Relaxed structures from a DFT study of C on Si's site next to interstitial H in Si (Fd-3m)

They can include metastable forms and reference structures, such as a clean host or a free molecule. Learned potentials proposed many of the starting structures, and made any amorphous part.

A periodic cell (CHSi215, charge +1), relaxed in HSE06:
217
Lattice="16.3327 0 0 0 0 16.3327 0 -16.3327 0" pbc="T T T"
Si 0.675 -15.651 0.678
Si 6.106 -15.656 0.669
Si 11.561 -15.648 0.691
Si 3.397 -12.938 0.673
Si 8.842 -12.931 0.686
Si 14.287 -12.922 0.691
Si 0.678 -10.217 0.672
Si 6.124 -10.21 0.678
Si 11.569 -10.203 0.686
Si 3.404 -7.493 0.67
Si 8.849 -7.485 0.678
Si 14.294 -7.467 0.669
Si 0.679 -4.763 0.673
Si 6.132 -4.766 0.67
Si 11.576 -4.758 0.673
Si 3.401 -2.04 0.673
Si 8.856 -2.039 0.672
Si 14.29 -2.037 0.678
Si 4.758 -14.292 2.041
Si 15.65 -14.291 2.043
Si 2.037 -11.577 2.037
Si 7.483 -11.569 2.044
Si 4.763 -8.85 2.038
Si 15.647 -8.855 2.033
Si 10.208 -8.845 2.044
Si 2.041 -6.133 2.027
Si 7.489 -6.125 2.038
Si 12.931 -6.119 2.041
Si 4.771 -3.402 2.027
Si 10.215 -3.398 2.037
Si 15.65 -3.403 2.035
Si 2.041 -0.679 2.035
Si 7.494 -0.675 2.033
Si 12.929 -0.679 2.043
Si 10.204 -14.289 2.054
Si 12.928 -11.565 2.054
Si 3.395 -15.652 3.403
Si 8.858 -15.656 3.421
Si 14.288 -15.65 3.403
Si 0.676 -12.934 3.407
Si 6.125 -12.936 3.402
Si 11.572 -12.934 3.416
Si 3.404 -10.218 3.395
Si 8.849 -10.211 3.404
Si 14.294 -10.219 3.421
Si 0.688 -7.499 3.389
Si 6.13 -7.492 3.397
Si 11.574 -7.487 3.402
Si 3.416 -4.777 3.379
Si 8.857 -4.766 3.395
Si 14.291 -4.757 3.403
Si 0.681 -2.043 3.391
Si 6.138 -2.049 3.389
Si 11.572 -2.038 3.407
Si 15.644 -6.145 4.743
Si 2.052 -3.413 4.731
Si 4.784 -0.672 4.744
Si 2.037 -14.291 4.771
Si 7.487 -14.292 4.769
Si 12.936 -14.297 4.781
Si 4.765 -11.575 4.762
Si 10.209 -11.57 4.769
Si 15.648 -11.6 4.795
Si 2.041 -8.862 4.756
Si 7.489 -8.85 4.764
Si 12.931 -8.848 4.769
Si 4.77 -6.131 4.757
Si 10.214 -6.126 4.762
Si 7.501 -3.402 4.756
Si 12.93 -3.398 4.771
Si 10.239 -0.677 4.795
Si 15.655 -0.684 4.754
Si 0.659 -15.652 6.125
Si 6.124 -15.652 6.132
Si 3.4 -12.93 6.127
Si 8.854 -12.938 6.13
Si 0.679 -10.215 6.126
Si 6.132 -10.218 6.123
Si 11.576 -10.216 6.131
Si 3.416 -7.51 6.111
Si 8.857 -7.493 6.123
Si 14.291 -7.486 6.132
Si 0.722 -4.807 6.081
Si 6.148 -4.777 6.111
Si 11.569 -4.761 6.127
Si 3.446 -2.084 6.082
Si 8.854 -2.04 6.126
Si 14.29 -2.02 6.125
Si 11.623 -15.661 6.18
Si 14.299 -12.984 6.18
Si 15.621 -3.465 7.424
Si 2.104 -0.649 7.424
Si 4.756 -14.291 7.49
Si 10.219 -14.297 7.495
Si 2.04 -11.571 7.488
Si 7.49 -11.577 7.49
Si 12.936 -11.581 7.495
Si 4.771 -8.862 7.487
Si 10.215 -8.851 7.49
Si 15.65 -8.854 7.486
Si 2.052 -6.157 7.475
Si 7.501 -6.133 7.487
Si 12.93 -6.117 7.49
Si 4.796 -3.413 7.475
Si 10.209 -3.401 7.488
Si 7.492 -0.679 7.486
Si 15.649 -14.366 7.588
Si 13.005 -0.677 7.588
Si 1.011 -2.372 8.517
Si 0.678 -12.929 8.849
Si 3.401 -10.215 8.848
Si 8.856 -10.217 8.85
Si 0.681 -7.497 8.846
Si 6.138 -7.499 8.84
Si 3.446 -4.807 8.805
Si 8.854 -4.763 8.848
Si 6.136 -2.043 8.846
Si 11.568 -2.039 8.849
Si 3.402 -15.652 8.869
Si 8.849 -15.651 8.852
Si 6.12 -12.934 8.851
Si 11.583 -12.945 8.855
Si 14.29 -10.211 8.852
Si 11.572 -7.481 8.851
Si 14.29 -4.763 8.869
Si 14.393 -15.755 9.103
H 16.084 -1.112 9.776
Si 1.94 -14.366 10.211
Si 7.484 -14.291 10.21
Si 12.933 -14.295 10.247
Si 4.732 -11.6 10.211
Si 10.217 -11.578 10.215
Si 15.645 -11.572 10.215
Si 2.041 -8.854 10.209
Si 7.494 -8.855 10.213
Si 12.929 -8.846 10.21
Si 4.784 -6.145 10.216
Si 10.239 -6.094 10.211
Si 15.655 -6.135 10.205
Si 2.104 -3.465 10.239
Si 7.492 -3.403 10.209
Si 13.005 -3.301 10.211
Si 4.773 -0.684 10.205
Si 10.211 -0.674 10.215
C 15.441 -0.47 10.419
Si 0.424 -15.755 11.467
Si 14.393 -1.785 11.466
Si 6.124 -15.65 11.572
Si 11.543 -15.63 11.591
Si 3.348 -12.984 11.561
Si 8.836 -12.922 11.573
Si 14.268 -12.905 11.591
Si 0.675 -10.211 11.57
Si 6.106 -10.219 11.565
Si 11.561 -10.198 11.573
Si 3.395 -7.486 11.569
Si 8.858 -7.467 11.565
Si 14.288 -7.485 11.572
Si 0.659 -4.763 11.57
Si 6.124 -4.757 11.569
Si 11.623 -4.709 11.561
Si 3.402 -2.02 11.57
Si 8.849 -2.037 11.57
Si 4.746 -14.297 12.924
Si 10.186 -14.275 12.947
Si 15.613 -14.295 12.927
Si 2.032 -11.581 12.924
Si 7.474 -11.565 12.932
Si 12.913 -11.547 12.947
Si 4.758 -8.848 12.929
Si 10.204 -8.835 12.932
Si 15.65 -8.846 12.931
Si 2.037 -6.117 12.93
Si 7.487 -6.119 12.929
Si 12.936 -6.107 12.924
Si 4.756 -3.398 12.93
Si 10.219 -3.394 12.924
Si 15.649 -3.301 12.855
Si 1.94 -0.677 12.855
Si 7.484 -0.679 12.931
Si 12.933 -0.642 12.927
Si 3.348 -15.661 14.237
Si 14.299 -4.709 14.237
Si 8.836 -15.648 14.299
Si 14.268 -15.63 14.317
Si 0.672 -12.945 14.277
Si 6.112 -12.934 14.288
Si 11.558 -12.919 14.302
Si 3.397 -10.216 14.284
Si 8.842 -10.203 14.291
Si 14.287 -10.198 14.299
Si 0.676 -7.481 14.288
Si 6.125 -7.487 14.286
Si 11.572 -7.473 14.288
Si 3.4 -4.761 14.291
Si 8.854 -4.758 14.284
Si 0.678 -2.039 14.292
Si 6.12 -2.038 14.288
Si 11.583 -2.034 14.277
Si 2.032 -14.297 15.641
Si 15.645 -11.578 15.643
Si 2.037 -8.851 15.644
Si 4.765 -6.126 15.646
Si 15.648 -6.094 15.621
Si 7.49 -3.398 15.644
Si 12.936 -3.394 15.641
Si 4.732 -0.677 15.621
Si 10.217 -0.673 15.643
Si 15.645 -0.674 15.649
Si 7.474 -14.289 15.656
Si 12.913 -14.275 15.674
Si 4.758 -11.57 15.651
Si 10.2 -11.561 15.66
Si 7.483 -8.845 15.652
Si 12.928 -8.835 15.656
Si 10.209 -6.119 15.651
Si 2.04 -3.401 15.651

A periodic cell (CHSi215, net moment 1 μB), relaxed in HSE06:
217
Lattice="16.3327 0 0 0 0 16.3327 0 -16.3327 0" pbc="T T T"
Si 0.677 -15.653 0.679
Si 6.106 -15.659 0.667
Si 11.562 -15.65 0.693
Si 3.398 -12.94 0.672
Si 8.842 -12.932 0.685
Si 14.289 -12.923 0.693
Si 0.68 -10.221 0.667
Si 6.124 -10.212 0.677
Si 11.571 -10.203 0.685
Si 3.407 -7.493 0.668
Si 8.851 -7.485 0.677
Si 14.298 -7.467 0.667
Si 0.681 -4.762 0.673
Si 6.132 -4.767 0.668
Si 11.579 -4.759 0.672
Si 3.401 -2.042 0.673
Si 8.86 -2.041 0.667
Si 14.292 -2.038 0.679
Si 4.758 -14.297 2.04
Si 15.651 -14.293 2.046
Si 2.039 -11.579 2.037
Si 7.484 -11.571 2.043
Si 4.765 -8.851 2.037
Si 15.651 -8.863 2.025
Si 10.21 -8.845 2.043
Si 2.044 -6.133 2.026
Si 7.49 -6.126 2.037
Si 12.936 -6.119 2.04
Si 4.772 -3.405 2.026
Si 10.218 -3.4 2.037
Si 15.654 -3.402 2.038
Si 2.041 -0.682 2.038
Si 7.502 -0.679 2.025
Si 12.932 -0.68 2.046
Si 10.205 -14.29 2.055
Si 12.929 -11.566 2.055
Si 3.401 -15.658 3.405
Si 8.86 -15.659 3.421
Si 14.295 -15.656 3.41
Si 0.682 -12.938 3.409
Si 6.127 -12.94 3.401
Si 11.575 -12.936 3.417
Si 3.407 -10.22 3.395
Si 8.851 -10.212 3.403
Si 14.298 -10.221 3.421
Si 0.689 -7.512 3.376
Si 6.13 -7.491 3.397
Si 11.579 -7.488 3.401
Si 3.412 -4.773 3.385
Si 8.859 -4.767 3.395
Si 14.297 -4.762 3.405
Si 0.684 -2.045 3.4
Si 6.151 -2.05 3.376
Si 11.577 -2.043 3.409
Si 15.659 -6.159 4.729
Si 2.053 -3.414 4.746
Si 4.798 -0.687 4.729
Si 2.036 -14.3 4.774
Si 7.488 -14.297 4.77
Si 12.939 -14.3 4.783
Si 4.766 -11.58 4.761
Si 10.211 -11.572 4.769
Si 15.651 -11.604 4.796
Si 2.044 -8.862 4.755
Si 7.49 -8.851 4.763
Si 12.936 -8.849 4.77
Si 4.77 -6.131 4.757
Si 10.219 -6.127 4.761
Si 7.501 -3.405 4.755
Si 12.939 -3.397 4.774
Si 10.243 -0.68 4.796
Si 15.658 -0.686 4.768
Si 0.674 -15.662 6.143
Si 6.122 -15.658 6.126
Si 3.401 -12.936 6.126
Si 8.855 -12.94 6.129
Si 0.681 -10.216 6.126
Si 6.132 -10.22 6.121
Si 11.579 -10.216 6.129
Si 3.412 -7.503 6.116
Si 8.859 -7.493 6.121
Si 14.297 -7.483 6.126
Si 0.698 -4.812 6.076
Si 6.142 -4.773 6.116
Si 11.575 -4.762 6.126
Si 3.451 -2.059 6.076
Si 8.855 -2.042 6.126
Si 14.301 -2.035 6.143
Si 11.628 -15.664 6.184
Si 14.303 -12.989 6.184
Si 15.657 -3.47 7.419
Si 2.109 -0.686 7.419
Si 4.753 -14.3 7.491
Si 10.22 -14.299 7.494
Si 2.04 -11.575 7.487
Si 7.49 -11.579 7.489
Si 12.938 -11.581 7.494
Si 4.772 -8.862 7.483
Si 10.218 -8.851 7.489
Si 15.654 -8.85 7.486
Si 2.053 -6.142 7.475
Si 7.501 -6.133 7.483
Si 12.939 -6.114 7.491
Si 4.781 -3.414 7.475
Si 10.214 -3.401 7.487
Si 7.489 -0.682 7.486
Si 15.649 -14.375 7.593
Si 13.014 -0.677 7.593
Si 0.947 -2.308 8.58
Si 6.118 -12.938 8.846
Si 3.401 -10.216 8.846
Si 8.86 -10.221 8.847
Si 0.684 -7.489 8.843
Si 6.151 -7.512 8.839
Si 11.577 -7.479 8.846
Si 3.451 -4.812 8.829
Si 8.855 -4.762 8.846
Si 6.128 -2.045 8.843
Si 3.385 -15.662 8.854
Si 8.848 -15.653 8.85
Si 0.677 -12.933 8.85
Si 11.579 -12.94 8.854
Si 14.292 -10.209 8.85
Si 14.301 -4.746 8.854
Si 11.572 -2.038 8.85
Si 14.382 -15.743 9.122
H 16.044 -1.073 9.816
Si 1.934 -14.375 10.211
Si 7.482 -14.293 10.209
Si 12.923 -14.284 10.248
Si 4.731 -11.604 10.209
Si 10.216 -11.577 10.215
Si 15.646 -11.572 10.214
Si 2.041 -8.85 10.206
Si 7.502 -8.863 10.209
Si 12.932 -8.843 10.209
Si 4.798 -6.159 10.201
Si 10.243 -6.092 10.209
Si 15.658 -6.121 10.202
Si 2.109 -3.47 10.202
Si 7.489 -3.402 10.206
Si 13.014 -3.295 10.211
Si 4.76 -0.686 10.202
Si 10.211 -0.674 10.214
C 15.4 -0.429 10.46
Si 0.406 -15.743 11.478
Si 14.382 -1.767 11.478
Si 6.117 -15.656 11.565
Si 11.54 -15.628 11.593
Si 3.344 -12.989 11.557
Si 8.834 -12.923 11.571
Si 14.267 -12.901 11.593
Si 0.677 -10.209 11.568
Si 6.106 -10.221 11.562
Si 11.562 -10.195 11.571
Si 3.401 -7.483 11.563
Si 8.86 -7.467 11.562
Si 14.295 -7.478 11.565
Si 6.122 -4.762 11.563
Si 0.674 -4.746 11.559
Si 11.628 -4.705 11.557
Si 3.385 -2.035 11.559
Si 8.848 -2.038 11.568
Si 15.649 -3.295 12.846
Si 1.935 -0.677 12.846
Si 4.744 -14.3 12.921
Si 10.183 -14.274 12.947
Si 15.612 -14.284 12.937
Si 2.033 -11.581 12.922
Si 7.472 -11.566 12.931
Si 12.913 -11.544 12.947
Si 4.758 -8.849 12.924
Si 10.205 -8.833 12.931
Si 15.651 -8.843 12.928
Si 2.036 -6.114 12.921
Si 7.488 -6.119 12.924
Si 12.939 -6.105 12.921
Si 4.753 -3.397 12.921
Si 10.22 -3.394 12.922
Si 7.482 -0.68 12.928
Si 12.923 -0.64 12.937
Si 3.344 -15.664 14.232
Si 14.303 -4.705 14.232
Si 8.834 -15.65 14.298
Si 14.267 -15.628 14.32
Si 0.673 -12.94 14.281
Si 6.111 -12.936 14.285
Si 11.558 -12.919 14.302
Si 3.398 -10.216 14.281
Si 8.842 -10.203 14.289
Si 14.289 -10.195 14.298
Si 0.682 -7.479 14.283
Si 6.127 -7.488 14.281
Si 11.575 -7.472 14.285
Si 3.401 -4.762 14.285
Si 8.855 -4.759 14.281
Si 0.677 -2.038 14.288
Si 6.118 -2.043 14.283
Si 11.579 -2.034 14.281
Si 2.033 -14.299 15.64
Si 4.758 -11.572 15.649
Si 15.645 -11.577 15.644
Si 2.039 -8.851 15.642
Si 4.766 -6.127 15.641
Si 10.211 -6.119 15.649
Si 15.651 -6.092 15.617
Si 2.04 -3.401 15.646
Si 7.49 -3.399 15.642
Si 12.938 -3.394 15.64
Si 4.731 -0.68 15.617
Si 10.216 -0.674 15.644
Si 15.646 -0.674 15.649
Si 7.472 -14.29 15.655
Si 12.913 -14.274 15.677
Si 10.2 -11.561 15.66
Si 7.484 -8.845 15.65
Si 12.929 -8.833 15.655

A periodic cell (CHSi215, charge -1), relaxed in HSE06:
217
Lattice="16.3327 0 0 0 0 16.3327 0 -16.3327 0" pbc="T T T"
Si 0.676 -15.653 0.681
Si 6.104 -15.661 0.667
Si 11.56 -15.65 0.698
Si 3.397 -12.942 0.672
Si 8.841 -12.932 0.686
Si 14.289 -12.921 0.698
Si 0.681 -10.22 0.668
Si 6.123 -10.211 0.677
Si 11.571 -10.202 0.686
Si 3.406 -7.492 0.666
Si 8.851 -7.484 0.677
Si 14.3 -7.465 0.667
Si 0.681 -4.759 0.673
Si 6.131 -4.767 0.666
Si 11.581 -4.758 0.673
Si 3.398 -2.042 0.673
Si 8.86 -2.042 0.668
Si 14.292 -2.037 0.682
Si 4.756 -14.299 2.041
Si 15.651 -14.294 2.05
Si 2.037 -11.581 2.039
Si 7.482 -11.571 2.045
Si 4.763 -8.851 2.037
Si 15.652 -8.865 2.023
Si 10.21 -8.843 2.045
Si 2.044 -6.132 2.026
Si 7.49 -6.124 2.037
Si 12.938 -6.117 2.041
Si 4.771 -3.405 2.026
Si 10.22 -3.398 2.039
Si 15.655 -3.4 2.042
Si 2.039 -0.683 2.042
Si 7.504 -0.68 2.023
Si 12.933 -0.679 2.05
Si 10.204 -14.29 2.059
Si 12.929 -11.565 2.059
Si 3.403 -15.661 3.408
Si 8.86 -15.661 3.423
Si 14.299 -15.66 3.418
Si 0.684 -12.942 3.414
Si 6.126 -12.942 3.401
Si 11.576 -12.937 3.421
Si 3.406 -10.222 3.397
Si 8.851 -10.211 3.404
Si 14.3 -10.221 3.423
Si 0.688 -7.517 3.371
Si 6.129 -7.49 3.398
Si 11.581 -7.487 3.401
Si 3.409 -4.769 3.387
Si 8.861 -4.767 3.397
Si 14.3 -4.764 3.408
Si 0.684 -2.045 3.408
Si 6.156 -2.049 3.371
Si 11.581 -2.045 3.414
Si 15.667 -6.164 4.724
Si 4.803 -0.695 4.724
Si 2.032 -14.31 4.782
Si 7.486 -14.299 4.772
Si 12.941 -14.302 4.787
Si 4.764 -11.583 4.763
Si 10.211 -11.571 4.772
Si 15.652 -11.607 4.8
Si 2.044 -8.862 4.756
Si 7.49 -8.851 4.764
Si 12.938 -8.847 4.772
Si 4.769 -6.13 4.759
Si 10.222 -6.125 4.763
Si 2.053 -3.414 4.755
Si 7.501 -3.405 4.756
Si 12.949 -3.393 4.782
Si 10.246 -0.68 4.8
Si 15.659 -0.687 4.783
Si 6.119 -15.661 6.125
Si 3.4 -12.941 6.128
Si 8.855 -12.942 6.13
Si 0.681 -10.215 6.129
Si 6.131 -10.222 6.121
Si 11.581 -10.216 6.13
Si 3.409 -7.501 6.119
Si 8.861 -7.492 6.121
Si 14.3 -7.48 6.125
Si 0.689 -4.811 6.077
Si 6.14 -4.769 6.119
Si 11.58 -4.76 6.128
Si 3.45 -2.05 6.077
Si 8.855 -2.042 6.129
Si 0.688 -15.678 6.163
Si 11.634 -15.669 6.192
Si 14.308 -12.995 6.191
Si 14.317 -2.049 6.163
Si 15.712 -3.453 7.435
Si 2.092 -0.74 7.435
Si 4.746 -14.31 7.495
Si 10.221 -14.3 7.496
Si 2.038 -11.579 7.489
Si 7.488 -11.581 7.49
Si 12.939 -11.582 7.496
Si 4.771 -8.862 7.483
Si 10.22 -8.849 7.49
Si 15.655 -8.846 7.488
Si 2.053 -6.133 7.474
Si 7.501 -6.132 7.483
Si 12.949 -6.107 7.495
Si 4.772 -3.414 7.474
Si 10.218 -3.399 7.489
Si 7.485 -0.683 7.488
Si 15.648 -14.388 7.602
Si 13.027 -0.677 7.602
Si 0.844 -2.205 8.683
Si 3.364 -15.678 8.839
Si 6.113 -12.942 8.843
Si 3.398 -10.216 8.846
Si 8.859 -10.22 8.847
Si 0.684 -7.48 8.843
Si 6.156 -7.517 8.839
Si 11.581 -7.474 8.844
Si 3.45 -4.811 8.838
Si 8.855 -4.759 8.846
Si 14.317 -4.725 8.839
Si 6.119 -2.045 8.843
Si 8.846 -15.653 8.851
Si 0.674 -12.937 8.853
Si 11.571 -12.932 8.858
Si 14.292 -10.207 8.851
Si 11.576 -2.035 8.853
Si 14.366 -15.727 9.146
H 15.993 -1.022 9.867
Si 2.092 -3.453 10.148
Si 1.925 -14.388 10.212
Si 7.477 -14.294 10.209
Si 4.727 -11.607 10.208
Si 10.211 -11.572 10.216
Si 15.644 -11.572 10.216
Si 7.504 -8.865 10.208
Si 2.039 -8.847 10.205
Si 12.933 -8.838 10.209
Si 4.803 -6.164 10.193
Si 10.246 -6.088 10.208
Si 15.659 -6.105 10.201
Si 7.485 -3.4 10.205
Si 13.027 -3.286 10.212
Si 4.744 -0.687 10.201
Si 10.211 -0.672 10.216
Si 12.909 -14.271 10.253
C 15.341 -0.369 10.519
Si 0.382 -15.727 11.494
Si 0.688 -4.725 11.543
Si 3.364 -2.049 11.543
Si 14.366 -1.743 11.494
Si 6.109 -15.66 11.561
Si 11.535 -15.622 11.598
Si 3.336 -12.995 11.552
Si 8.83 -12.921 11.571
Si 14.261 -12.896 11.598
Si 0.676 -10.207 11.568
Si 6.104 -10.221 11.56
Si 11.56 -10.191 11.571
Si 3.403 -7.48 11.56
Si 8.86 -7.465 11.56
Si 14.299 -7.471 11.561
Si 6.119 -4.764 11.56
Si 11.634 -4.697 11.552
Si 8.846 -2.037 11.568
Si 15.648 -3.286 12.833
Si 1.925 -0.677 12.833
Si 4.74 -14.302 12.919
Si 10.176 -14.271 12.95
Si 2.031 -11.582 12.921
Si 7.469 -11.565 12.931
Si 12.91 -11.537 12.95
Si 4.756 -8.847 12.922
Si 10.204 -8.83 12.931
Si 15.651 -8.838 12.927
Si 2.033 -6.107 12.911
Si 7.486 -6.117 12.921
Si 12.941 -6.101 12.919
Si 4.746 -3.393 12.911
Si 10.221 -3.392 12.921
Si 7.477 -0.679 12.927
Si 15.607 -14.271 12.95
Si 12.91 -0.635 12.95
Si 3.336 -15.669 14.226
Si 14.308 -4.697 14.226
Si 8.83 -15.65 14.3
Si 14.261 -15.623 14.325
Si 0.669 -12.932 14.289
Si 6.106 -12.937 14.284
Si 11.557 -12.918 14.303
Si 3.397 -10.216 14.279
Si 8.841 -10.202 14.289
Si 14.289 -10.191 14.3
Si 0.684 -7.474 14.279
Si 6.126 -7.487 14.279
Si 11.576 -7.467 14.284
Si 3.4 -4.761 14.28
Si 8.855 -4.758 14.279
Si 0.674 -2.035 14.284
Si 6.113 -2.045 14.279
Si 11.571 -2.03 14.289
Si 2.031 -14.3 15.639
Si 4.755 -11.572 15.649
Si 15.644 -11.572 15.649
Si 2.037 -8.849 15.64
Si 4.764 -6.125 15.638
Si 10.211 -6.116 15.649
Si 15.652 -6.088 15.614
Si 2.038 -3.399 15.642
Si 7.488 -3.398 15.64
Si 12.939 -3.392 15.639
Si 4.727 -0.68 15.614
Si 10.211 -0.672 15.649
Si 15.644 -0.672 15.649
Si 7.469 -14.29 15.656
Si 12.91 -14.271 15.684
Si 10.199 -11.56 15.661
Si 7.482 -8.843 15.65
Si 12.929 -8.83 15.656
